Relaxed structures from a DFT study of the aqueous equilibrium [Mn(NH3)4(H2O)2]²⁺ + NH3 ⇌ [Mn(NH3)5(H2O)]²⁺ + H2O

They can include metastable forms and fragments. Learned potentials proposed many of the starting structures.

A dissolved species (17 H, 1 Mn, 5 N and 1 O atoms, charge +2, sextet), relaxed in B3LYP-D4 in a continuum of water:
24
pbc="F F F"
Mn -0.021 0.018 -0.008
N 0.661 1.684 1.394
H 1.048 1.33 2.274
H 1.392 2.263 0.973
H -0.098 2.321 1.65
N 1.516 -1.398 0.914
H 1.796 -2.148 0.277
H 1.164 -1.855 1.759
H 2.378 -0.917 1.186
N -1.013 -1.709 -1.122
H -0.665 -2.627 -0.835
H -2.027 -1.731 -0.987
H -0.861 -1.647 -2.132
N 1.438 0.515 -1.679
H 1.819 -0.325 -2.123
H 2.244 1.05 -1.343
H 1.017 1.07 -2.428
N -1.609 1.419 -0.869
H -2.481 1.383 -0.334
H -1.315 2.399 -0.873
H -1.856 1.189 -1.835
O -1.52 -0.522 1.733
H -1.791 -1.452 1.78
H -1.215 -0.309 2.63

A dissolved species (15 H, 1 Mn and 5 N atoms, charge +2, sextet), relaxed in B3LYP-D4 in a continuum of water:
21
pbc="F F F"
Mn -0.017 0.012 -0.017
N 1.72 -0.491 1.367
H 1.734 0.091 2.209
H 2.631 -0.364 0.917
H 1.695 -1.462 1.691
N 0.674 -1.57 -1.414
H 1.689 -1.563 -1.546
H 0.26 -1.497 -2.347
H 0.439 -2.506 -1.069
N 0.766 2.077 -0.214
H 0.877 2.535 0.695
H 0.167 2.691 -0.774
H 1.69 2.095 -0.656
N -1.415 -0.492 1.633
H -1.357 -1.482 1.89
H -2.398 -0.31 1.411
H -1.21 0.035 2.487
N -1.761 0.488 -1.388
H -1.456 0.792 -2.318
H -2.354 1.237 -1.022
H -2.374 -0.318 -1.536

A dissolved species (15 H, 1 Mn and 5 N atoms, charge +2, sextet), relaxed in B3LYP-D4 in a continuum of water:
21
pbc="F F F"
Mn -0.01 -0.012 0
N -1.01 -0.953 1.739
H -1.387 -0.252 2.384
H -1.795 -1.557 1.48
H -0.37 -1.532 2.291
N 1.487 -1.164 -1.168
H 2.312 -1.422 -0.619
H 1.108 -2.035 -1.551
H 1.833 -0.627 -1.968
N -1.642 -0.737 -1.404
H -1.73 -1.757 -1.409
H -2.565 -0.371 -1.156
H -1.474 -0.459 -2.375
N 1.643 0.749 1.365
H 1.292 1.373 2.098
H 2.134 -0.009 1.846
H 2.357 1.278 0.857
N -0.488 2.092 -0.531
H -1.404 2.201 -0.974
H -0.484 2.714 0.283
H 0.196 2.479 -1.188

A dissolved species with 12 outer waters (41 H, 1 Mn, 5 N and 13 O atoms, charge +2, sextet), relaxed in B3LYP-D4 in a continuum of water:
60
pbc="F F F"
Mn -0.848 0.814 -0.917
N -0.103 2.777 -0.023
H -0.472 2.927 0.919
H 0.92 2.816 0.055
H -0.387 3.589 -0.574
N 0.879 -0.365 0.016
H 0.543 -1.239 0.425
H 1.345 0.149 0.766
H 1.605 -0.626 -0.654
N -1.786 -1.13 -1.661
H -2.277 -1.639 -0.923
H -2.454 -0.997 -2.422
H -1.048 -1.752 -2.009
N 0.257 1.119 -2.881
H 0.136 0.323 -3.512
H 1.268 1.231 -2.744
H -0.065 1.942 -3.394
N -2.711 1.947 -1.651
H -3.399 2.037 -0.895
H -2.503 2.895 -1.972
H -3.187 1.479 -2.426
O -1.903 0.42 1.123
H -1.971 -0.556 1.257
H -1.309 0.723 1.856
O 0.867 -4.877 -4.152
H 1.609 -5.473 -3.963
H 1.009 -4.6 -5.072
O -0.396 -1.64 3.838
H -0.888 -1.864 4.641
H -0.966 -1.94 3.089
O -1.132 2.737 5.056
H -0.574 3.525 5.161
H -2.008 3.089 4.834
O 3.113 -1.448 -2.289
H 3.732 -1.811 -1.638
H 3.201 -0.465 -2.213
O 2.958 2.491 0.271
H 3.603 3.188 0.463
H 2.828 2.004 1.125
O -1.834 -2.282 1.574
H -2.638 -2.818 1.645
H -1.212 -2.793 0.988
O -0.171 0.99 3.145
H -0.514 1.608 3.832
H -0.252 0.079 3.523
O 0.689 -2.76 -2.352
H 1.549 -2.279 -2.338
H 0.794 -3.488 -3.004
O -0.085 -3.679 0.076
H 0.237 -3.343 -0.802
H 0.715 -3.894 0.578
O 3.228 1.266 -2.137
H 3.991 1.667 -2.578
H 3.185 1.689 -1.241
O 2.486 1.252 2.629
H 2.862 0.371 2.77
H 1.521 1.164 2.841
O -4.33 1.709 1.101
H -3.46 1.248 1.179
H -4.244 2.494 1.661
